Relaxed point defects in Cu2ZnSnS4 (I-42m)

Each is one defect in a periodic cell, named by the atoms that it adds and removes. Nearby atoms may have rearranged, and its site needn't be the most stable one. Unless it was free, the lattice is the bulk crystal's, which may come from another functional.

One interstitial Ag atom (AgCu12S24Sn6Zn6, charge +1), loosely relaxed in r2SCAN:
49
Lattice="2.702 -8.1061 -5.4275 2.702 8.1061 -5.4275 8.1061 -2.702 5.4275" pbc="T T T"
Cu 5.409 -2.685 -8.144
Cu 8.093 -0.005 -8.143
Cu 5.409 2.68 -8.149
S 4.031 -4.031 -6.912
S 6.774 -1.367 -6.874
S 4.013 1.389 -6.877
Zn 2.734 -2.742 -5.469
Zn 2.723 -8.065 -5.443
Sn 5.401 -5.4 -5.44
Zn 8.084 -2.651 -5.437
Sn 5.402 0.007 -5.425
Zn 2.799 2.71 -5.418
Zn 8.068 2.666 -5.423
S 4.027 -6.791 -3.993
S 6.806 -4.013 -4.025
S 12.249 -3.949 -3.956
S 4.004 -1.416 -4.022
S 9.42 -1.388 -3.984
S 6.788 1.381 -3.954
S 4.018 4.032 -3.965
Cu 5.291 -2.836 -2.832
Cu 10.809 -2.691 -2.72
Cu 8.105 -0.015 -2.707
Cu 5.412 2.72 -2.726
Cu 7.996 -5.34 -2.616
Cu 2.816 -0.105 -2.602
S 9.487 -9.486 -1.45
S 9.533 -4.125 -1.479
S 6.622 -1.475 -1.505
S 4.111 1.337 -1.457
S 9.566 1.46 -1.478
S 6.678 4.152 -1.477
S 6.688 -6.737 -1.422
S 4.062 -4.123 -1.425
S 1.315 -1.32 -1.421
Sn 8.106 -8.103 0
Sn 8.108 -2.864 -0.006
Sn 2.71 -2.703 0.007
Zn 5.316 -0.007 -0.008
Ag 8.107 -0.017 -0.006
Sn 8.11 2.9 0.006
S 9.537 -6.731 1.415
S 6.668 -4.135 1.461
S 9.588 -1.458 1.502
S 4.088 -1.304 1.46
S 6.642 1.449 1.474
Cu 8.214 -5.344 2.601
Cu 5.41 -2.688 2.704
Cu 8.115 -0.026 2.702

One interstitial Ag atom (AgCu12S24Sn6Zn6, charge -1), loosely relaxed in r2SCAN:
49
Lattice="2.702 -8.1061 -5.4275 2.702 8.1061 -5.4275 8.1061 -2.702 5.4275" pbc="T T T"
Cu 8.128 0.008 -8.077
Cu 5.494 -2.679 -8.038
S 4.091 -4.011 -6.795
S 6.867 -1.363 -6.759
S 4.039 1.47 -6.798
Zn 2.74 -2.683 -5.412
Zn 8.186 -2.712 -5.389
Sn 5.397 0.014 -5.446
Sn 10.836 -0.009 -5.402
Zn 8.081 2.739 -5.352
Sn 5.364 5.398 -5.404
Zn 2.732 8.04 -5.393
Sn 5.443 -5.411 -5.332
S 4.031 -1.377 -3.967
S 9.469 -1.415 -3.954
S 6.76 1.404 -3.969
S 3.949 4.04 -3.983
S 4.051 -6.806 -3.939
S 6.851 -3.989 -3.928
S 12.422 -3.841 -3.782
Ag 10.759 -5.486 -3.746
S 9.074 -7.164 -3.555
Cu 2.743 -5.403 -2.701
Cu 5.409 -2.708 -2.699
Cu 10.857 -2.649 -2.654
Cu 2.715 0.027 -2.723
Cu 8.167 0.013 -2.742
Cu 5.352 2.773 -2.728
Cu 8.07 -5.359 -2.587
S 9.698 1.317 -1.589
S 6.656 4.313 -1.583
S 1.354 -1.292 -1.451
S 6.727 -1.32 -1.45
S 4.097 -4.071 -1.405
S 9.518 -4.038 -1.382
S 4.062 1.342 -1.433
S 9.536 -9.558 -1.334
S 6.659 -6.703 -1.305
Sn 7.356 1.991 -0.856
Sn 8.105 -2.654 0.041
Zn 5.359 -0.024 0.009
Zn 10.766 0.076 -0.014
S 9.578 -6.716 1.418
S 4.048 -1.306 1.424
S 6.73 -4.057 1.469
S 9.52 -1.265 1.464
Cu 8.217 -5.339 2.627
Cu 5.474 -2.609 2.689
Cu 8.19 -0.041 2.843

One interstitial Ag atom (AgCu12S24Sn6Zn6, atomic moments summing to 0.8 μB), loosely relaxed in r2SCAN:
49
Lattice="2.702 -8.1061 -5.4275 2.702 8.1061 -5.4275 8.1061 -2.702 5.4275" pbc="T T T"
Cu 5.415 -2.626 -8.125
Cu 5.401 2.684 -8.145
S 4.014 -3.906 -6.847
S 6.802 -1.33 -6.846
S 4.023 1.417 -6.834
Sn 5.352 -5.345 -5.465
Zn 8.126 -2.638 -5.43
Sn 5.355 -0.016 -5.397
Zn 7.991 2.623 -5.341
Zn 2.829 2.739 -5.298
S 4.022 -6.768 -4.001
S 6.836 -4.027 -4.045
S 12.259 -3.929 -4
S 4.016 -1.457 -3.962
S 9.414 -1.338 -3.968
S 6.703 1.401 -3.948
S 4.084 4.138 -3.938
Cu 5.403 -8.082 -2.727
Cu 8.144 -5.396 -2.677
Cu 5.429 -2.819 -2.698
Cu 10.851 -2.624 -2.749
Cu 2.798 -0.075 -2.661
Cu 8.16 0.099 -2.7
Cu 5.399 2.78 -2.664
S 6.433 -1.016 -1.667
S 9.518 -9.45 -1.484
S 9.678 -4.117 -1.515
S 6.697 -6.712 -1.421
S 4.044 -4.113 -1.405
S 1.324 -1.296 -1.45
S 4.066 1.406 -1.423
S 9.549 1.359 -1.363
S 6.739 4.155 -1.426
Sn 7.404 -3.458 -0.761
Sn 8.124 -8.101 -0.012
Zn 10.78 -5.389 0.035
Sn 2.73 -2.622 0.012
Ag 8.184 -1.009 -0.048
Zn 0.029 0.059 -0.047
Zn 5.324 0.144 0.029
Sn 8.138 2.795 0.023
S 6.759 1.343 1.443
S 9.503 -6.725 1.453
S 6.646 -4.212 1.509
S 4.134 -1.248 1.456
S 9.767 -1.191 1.655
Cu 8.14 -5.406 2.712
Cu 5.444 -2.687 2.667
Cu 8.178 0.03 2.716

One interstitial B atom (BCu12S24Sn6Zn6, charge +3), loosely relaxed in r2SCAN:
49
Lattice="2.702 -8.1061 -5.4275 2.702 8.1061 -5.4275 8.1061 -2.702 5.4275" pbc="T T T"
Cu 5.439 -2.67 -8.162
Cu 8.07 -0.002 -8.169
S 4.083 -3.993 -6.9
S 6.786 -1.368 -6.887
S 4.073 1.403 -6.916
Zn 2.74 -2.777 -5.468
Zn 8.094 -2.619 -5.458
Sn 5.414 -0.002 -5.451
Zn 2.715 -8.021 -5.407
Sn 5.398 -5.405 -5.423
Zn 8.067 2.628 -5.427
Zn 2.952 2.702 -5.439
Sn 5.399 5.398 -5.405
S 4.026 -6.771 -3.974
S 6.837 -3.986 -4.024
S 3.936 -1.351 -4.037
S 9.464 -1.431 -4.005
S 6.749 1.395 -3.976
S 12.275 -3.952 -3.935
S 4.029 4.024 -3.945
Cu 5.12 -2.942 -3.046
Cu 8.104 -0.031 -2.969
Cu 2.793 -5.371 -2.671
Cu 10.861 -2.677 -2.721
Cu 5.401 2.702 -2.718
Cu 8.075 5.414 -2.694
Cu 7.807 -5.117 -2.38
Cu 2.903 -0.3 -2.39
S 9.604 -4.153 -1.534
S 4.063 1.343 -1.487
S 6.642 4.137 -1.49
S 9.462 -9.519 -1.435
S 6.674 -6.751 -1.445
S 4.143 -4.053 -1.403
S 1.228 -1.35 -1.39
S 6.979 -1.142 -1.164
S 9.234 1.085 -1.175
Sn 8.109 -8.09 -0.001
Sn 8.107 -3.037 0
Zn 5.158 -0.011 -0.019
B 8.108 -0.022 -0.009
Sn 8.116 2.986 -0.005
S 9.243 -1.13 1.15
S 6.976 1.076 1.147
S 9.569 -6.751 1.435
S 6.602 -4.169 1.521
S 4.066 -1.314 1.48
Cu 8.37 -5.174 2.379
Cu 8.1 0.013 2.957

One interstitial B atom (BCu12S24Sn6Zn6, charge +1), loosely relaxed in r2SCAN:
49
Lattice="2.702 -8.1061 -5.4275 2.702 8.1061 -5.4275 8.1061 -2.702 5.4275" pbc="T T T"
Cu 5.503 -2.753 -8.095
Cu 8.126 -0.051 -8.061
S 3.719 -3.747 -7.037
S 4.033 1.394 -6.85
S 6.777 -1.414 -6.836
Sn 5.395 -5.309 -5.475
Zn 8.086 -2.736 -5.4
Sn 5.391 -0.017 -5.403
Sn 10.825 0.019 -5.361
Sn 5.384 5.363 -5.399
Zn 2.713 -2.679 -5.222
S 9.397 -1.409 -4.009
S 6.803 1.403 -4.03
S 3.961 3.978 -4.001
S 4.086 -6.829 -3.898
S 11.932 -4.229 -3.931
S 6.853 -3.987 -3.907
S 4.044 -1.378 -3.898
B 10.761 -5.377 -2.868
Cu 8.092 0.011 -2.788
Cu 5.372 2.66 -2.789
Cu 2.766 -5.431 -2.687
Cu 8.01 -5.391 -2.624
Cu 5.46 -2.693 -2.645
Cu 10.753 -2.56 -2.646
Cu 2.719 0.03 -2.645
S 9.548 1.262 -1.556
S 6.627 4.128 -1.558
S 9.685 -4.264 -1.529
S 9.453 -9.537 -1.395
S 6.727 -6.753 -1.407
S 4.106 -4.074 -1.425
S 1.312 -1.338 -1.435
S 6.735 -1.216 -1.426
S 4.171 1.31 -1.412
Sn 8.076 2.696 -0.348
Zn 5.16 -0.241 -0.163
Zn 0.304 0.269 -0.165
Sn 8.133 -2.702 -0.061
Zn 5.423 -5.386 0.001
Zn 10.771 -0.034 0
S 6.712 -4.075 1.433
S 9.527 -6.744 1.529
S 4.073 -1.333 1.482
S 9.522 -1.313 1.473
S 6.929 1.537 1.509
Cu 8.104 -5.365 2.664
Cu 5.416 -2.72 2.697
Cu 8.146 -0.171 2.812

One interstitial B atom (BCu12S24Sn6Zn6, charge -1), loosely relaxed in r2SCAN:
49
Lattice="2.702 -8.1061 -5.4275 2.702 8.1061 -5.4275 8.1061 -2.702 5.4275" pbc="T T T"
Cu 5.398 -2.686 -8.238
S 4.036 1.342 -6.955
S 6.8 -1.394 -6.928
S 3.994 -3.892 -6.85
Zn 7.922 2.665 -5.571
Sn 5.39 -5.344 -5.46
Zn 8.068 -2.691 -5.456
Sn 5.348 -0.045 -5.462
Zn 2.806 2.709 -5.506
Sn 10.71 0.07 -5.425
S 4.144 -6.927 -4.053
S 3.981 4.021 -4.071
S 6.776 -3.969 -3.99
S 12.193 -3.908 -3.994
S 3.982 -1.422 -3.997
S 9.391 -1.416 -4.013
S 6.745 1.328 -4.03
Cu 7.881 4.939 -3.044
Cu 2.752 -5.558 -2.859
Cu 10.804 2.464 -2.788
Cu 5.335 2.688 -2.824
Cu 5.33 -2.731 -2.681
Cu 8.037 -0.076 -2.734
Cu 2.683 -0.04 -2.711
Cu 5.511 -8.131 -2.641
Cu 8.141 -5.208 -2.617
Cu 10.675 -2.734 -2.607
S 3.979 -4.177 -1.557
S 1.2 -1.402 -1.643
S 6.728 -6.615 -1.475
S 9.444 1.23 -1.462
S 4.049 1.331 -1.452
S 6.638 4.032 -1.45
S 6.618 -1.301 -1.418
S 9.678 -9.386 -1.348
S 9.288 -3.858 -1.209
Zn 5.49 0.192 -0.071
Sn 8.213 2.773 -0.059
Zn 10.657 -5.27 -0.047
Sn 2.818 -2.529 0.026
Zn 0.19 -0.185 -0.038
Sn 7.76 -2.363 0.534
S 9.557 -6.822 1.383
S 6.646 -4.457 1.354
S 6.77 1.544 1.431
S 9.708 -1.177 1.462
S 4.769 -0.97 1.869
B 6.482 -1.4 2.299
Cu 8.156 0.147 2.625

One interstitial B atom (BCu12S24Sn6Zn6, charge -3), relaxed in r2SCAN:
49
Lattice="2.702 -8.1061 -5.4275 2.702 8.1061 -5.4275 8.1061 -2.702 5.4275" pbc="T T T"
S 4.562 -0.892 -8.941
Cu 5.877 -2.654 -7.966
Cu 8.176 -0.017 -8.045
S 3.819 -3.659 -7.644
S 4.098 1.644 -6.652
S 7.006 -1.356 -6.591
Sn 5.192 -5.216 -5.555
Zn 2.813 -8.055 -5.368
Sn 5.393 0.009 -5.363
Sn 5.343 5.328 -5.412
Zn 8.088 2.731 -5.326
Zn 8.173 -2.815 -5.185
S 3.919 -1.472 -4.11
S 4.134 -6.819 -3.894
S 6.793 -4.079 -3.909
S 9.447 -1.282 -3.92
S 6.776 1.385 -3.919
S 4.03 3.951 -3.926
B 11.334 -4.891 -3.283
Cu 8.08 -5.54 -2.79
Cu 2.766 -5.38 -2.78
Cu 5.362 -2.712 -2.795
Cu 2.61 -0.066 -2.787
Cu 10.757 2.657 -2.744
Cu 10.928 -2.224 -2.58
Cu 8.043 -0.014 -2.6
Cu 5.347 2.61 -2.593
Cu 8.033 5.361 -2.574
S 9.905 -4.249 -2.189
S 6.626 -1.368 -1.451
S 3.953 1.219 -1.453
S 9.491 -9.525 -1.371
S 6.739 -6.662 -1.365
S 4.108 -4.08 -1.425
S 1.267 -1.37 -1.434
S 9.444 1.303 -1.348
S 6.652 4.012 -1.305
Zn 10.845 -5.401 -0.334
Sn 8.148 -3.014 -0.183
Zn 5.155 -0.209 -0.161
Sn 8.14 -8.064 0.039
Zn 10.633 -0.004 0.174
Sn 7.89 2.484 0.178
S 6.361 0.971 1.336
S 9.593 -6.625 1.359
S 9.351 -1.405 1.433
S 4.002 -1.435 1.502
S 6.591 -4.108 1.575
Cu 7.933 -0.094 2.606

One interstitial B atom (BCu12S24Sn6Zn6, charge -2, atomic moments summing to 0.7 μB), loosely relaxed in r2SCAN:
49
Lattice="2.702 -8.1061 -5.4275 2.702 8.1061 -5.4275 8.1061 -2.702 5.4275" pbc="T T T"
Cu 5.427 -2.656 -8.253
Cu 8.184 0.061 -7.981
S 4.044 1.34 -6.973
S 4.031 -3.858 -6.855
S 6.812 -1.375 -6.916
Sn 10.605 -0.077 -5.562
Zn 7.887 2.714 -5.552
Sn 5.361 -5.354 -5.457
Sn 5.337 -0.044 -5.461
Zn 2.828 2.737 -5.537
Zn 8.054 -2.669 -5.397
S 4.133 -6.954 -4.076
S 4.003 4.052 -4.094
S 6.747 -3.987 -4.007
S 12.203 -3.899 -4.018
S 3.98 -1.438 -4.006
S 6.702 1.351 -4.023
S 9.273 -1.469 -3.866
Cu 7.87 4.98 -3.02
Cu 2.719 -5.559 -2.918
Cu 10.791 2.422 -2.819
Cu 5.309 2.712 -2.797
Cu 5.321 -2.749 -2.68
Cu 2.692 -0.053 -2.706
Cu 7.957 -0.051 -2.705
Cu 8.162 -5.189 -2.631
Cu 10.685 -2.746 -2.616
S 1.251 -1.484 -1.659
S 3.933 -4.176 -1.576
S 6.656 -6.459 -1.489
S 9.416 1.232 -1.463
S 9.937 -9.422 -1.428
S 6.575 -1.313 -1.385
S 4.047 1.324 -1.424
S 6.616 4.054 -1.426
S 9.302 -3.87 -1.188
Zn 0.229 -0.233 -0.096
Sn 8.211 2.792 -0.067
Zn 10.617 -5.33 -0.013
Sn 2.879 -2.517 0.017
Zn 5.466 0.167 -0.013
Sn 7.788 -2.386 0.519
S 9.483 -6.88 1.309
S 6.608 -4.446 1.399
S 9.769 -1.179 1.424
S 6.793 1.557 1.44
S 4.847 -0.917 1.999
B 6.578 -1.437 2.297
Cu 8.254 0.182 2.569

One interstitial B atom (BCu12S24Sn6Zn6, atomic moments summing to 0.7 μB), loosely relaxed in r2SCAN:
49
Lattice="2.702 -8.1061 -5.4275 2.702 8.1061 -5.4275 8.1061 -2.702 5.4275" pbc="T T T"
Cu 5.493 -2.717 -8.173
Cu 5.401 2.672 -8.153
Cu 8.12 -0.057 -8.12
S 4.008 1.349 -6.901
S 4.132 -3.965 -6.81
S 6.831 -1.433 -6.839
Sn 5.442 0.013 -5.456
Sn 5.355 5.321 -5.455
Sn 5.455 -5.408 -5.377
Zn 8.187 -2.746 -5.422
Sn 10.806 -0.004 -5.4
S 3.968 -1.349 -4.071
S 4.077 -6.801 -3.956
S 6.8 -3.968 -3.966
S 12.357 -3.989 -3.998
S 9.435 -1.413 -3.974
S 6.821 1.393 -4.008
S 4.016 3.928 -4.006
Cu 10.857 -2.751 -2.805
Cu 5.33 -2.666 -2.761
Cu 8.005 -5.402 -2.705
Cu 8.155 0.044 -2.724
Cu 5.489 2.714 -2.734
Cu 8.105 5.343 -2.711
Cu 3.08 -0.274 -2.357
Cu 10.684 -7.989 -2.247
S 9.701 1.424 -1.751
S 9.582 -4.227 -1.651
S 6.69 -1.295 -1.558
S 4.079 -4.098 -1.488
S 1.337 -1.316 -1.482
S 6.661 -6.749 -1.392
S 4.18 1.366 -1.411
S 6.801 4.01 -1.37
S 9.467 -9.625 -1.323
Zn 10.856 0.144 -0.213
Zn 10.805 -5.378 -0.085
Sn 8.2 -2.711 -0.127
Zn 5.27 -0.248 -0.084
Sn 8.395 2.653 -0.079
Zn 5.387 -5.374 -0.01
Zn 0.118 0 0.035
B 7.877 0.859 1.104
S 9.049 -0.542 1.178
S 6.691 -4.033 1.34
S 9.598 -6.722 1.366
S 4.004 -1.447 1.446
S 6.226 0.857 1.778
Cu 8.239 -5.245 2.427

One interstitial B atom (BCu12S24Sn6Zn6, charge +2, atomic moments summing to 0.7 μB), loosely relaxed in r2SCAN:
49
Lattice="2.702 -8.1061 -5.4275 2.702 8.1061 -5.4275 8.1061 -2.702 5.4275" pbc="T T T"
Cu 5.431 -2.659 -8.172
Cu 8.076 0.008 -8.154
S 4.111 -4.006 -6.896
S 6.777 -1.356 -6.878
S 4.055 1.432 -6.915
Zn 2.743 -8.011 -5.451
Sn 5.374 0.007 -5.46
Sn 5.414 -5.393 -5.415
Zn 8.066 -2.609 -5.42
Zn 8.08 2.649 -5.37
Zn 2.914 2.697 -5.394
S 4.032 -6.767 -3.982
S 6.832 -3.992 -3.988
S 12.313 -3.925 -3.986
S 3.927 -1.359 -4.045
S 9.457 -1.4 -4.001
S 6.714 1.387 -3.992
S 4.043 4.049 -3.954
Cu 5.119 -2.928 -3.032
Cu 8.061 -0.035 -2.951
Cu 10.879 -2.654 -2.755
Cu 2.804 -5.367 -2.668
Cu 5.405 2.719 -2.717
Cu 8.061 5.429 -2.668
Cu 7.861 -5.163 -2.396
Cu 2.904 -0.266 -2.418
S 9.733 -4.263 -1.678
S 4.063 1.361 -1.487
S 9.465 -9.492 -1.442
S 6.667 -6.732 -1.423
S 4.157 -4.054 -1.39
S 1.257 -1.352 -1.413
S 6.607 4.159 -1.443
S 6.927 -1.08 -1.179
S 9.217 1.091 -1.173
Zn 10.839 -5.476 -0.077
Sn 8.058 -3.161 -0.051
Sn 8.115 -8.075 0.001
Sn 2.722 -2.69 0.019
Zn 5.173 -0.004 -0.039
B 8.092 -0.042 -0.012
Sn 8.109 2.983 0.005
S 9.245 -1.131 1.127
S 6.982 1.083 1.166
S 9.584 -6.745 1.427
S 4.075 -1.295 1.485
S 6.511 -4.281 1.687
Cu 8.349 -5.225 2.412
Cu 8.164 -0.023 2.924
